Relaxed point defects in Ti3AlC2 (P63/mmc)

Each is one defect in a periodic cell, named by the atoms that it adds and removes. Nearby atoms may have rearranged, and its site needn't be the most stable one. Unless it was free, the lattice is the bulk crystal's, which may come from another functional.

One interstitial H atom (Al8C16HTi24), relaxed in r2SCAN with the lattice free:
49
Lattice="3.0706 5.3185 0 3.0706 -5.3185 0 0 0 -18.6691" pbc="T T T"
Ti 1.538 -2.66 -18.667
Ti 0.002 -0.001 -18.656
Ti 3.073 -0.001 -18.667
Ti 1.537 2.659 -18.667
C 3.073 -1.774 -17.369
C 1.536 0.885 -17.367
C 4.609 0.885 -17.367
C 3.073 3.546 -17.367
Ti 3.073 -3.545 -16.297
Ti 1.539 -0.888 -16.297
Ti 4.607 -0.888 -16.297
Ti 3.073 1.772 -16.298
Al 1.537 -2.66 -14.005
Al 0.002 -0.001 -14.005
Al 3.073 -0.001 -14.005
Al 1.538 2.658 -14.005
Ti 3.073 -3.547 -11.713
Ti 1.537 -0.887 -11.713
Ti 4.608 -0.887 -11.713
Ti 3.073 1.772 -11.712
C 3.073 -1.774 -10.641
C 1.537 0.885 -10.641
C 4.609 0.885 -10.641
C 3.073 3.545 -10.641
Ti 1.539 -2.659 -9.348
Ti 0.002 -0.001 -9.345
Ti 3.073 -0.003 -9.348
Ti 1.536 2.659 -9.348
C 3.073 -3.546 -8.053
C 1.538 -0.887 -8.053
C 4.608 -0.887 -8.053
C 3.073 1.772 -8.064
Ti 3.073 -1.774 -6.978
Ti 1.546 0.891 -6.984
Ti 4.6 0.891 -6.984
Ti 3.073 3.535 -6.984
Al 0.002 -0.001 -4.827
Al 1.538 -2.66 -4.675
Al 3.073 -0.002 -4.675
Al 1.537 2.659 -4.675
H 0.002 -0.001 -3.126
Ti 3.073 -1.774 -2.371
Ti 1.544 0.889 -2.355
Ti 4.602 0.889 -2.355
Ti 3.073 3.537 -2.355
C 3.073 -3.542 -1.284
C 1.542 -0.89 -1.284
C 4.604 -0.89 -1.284
C 3.073 1.772 -1.269
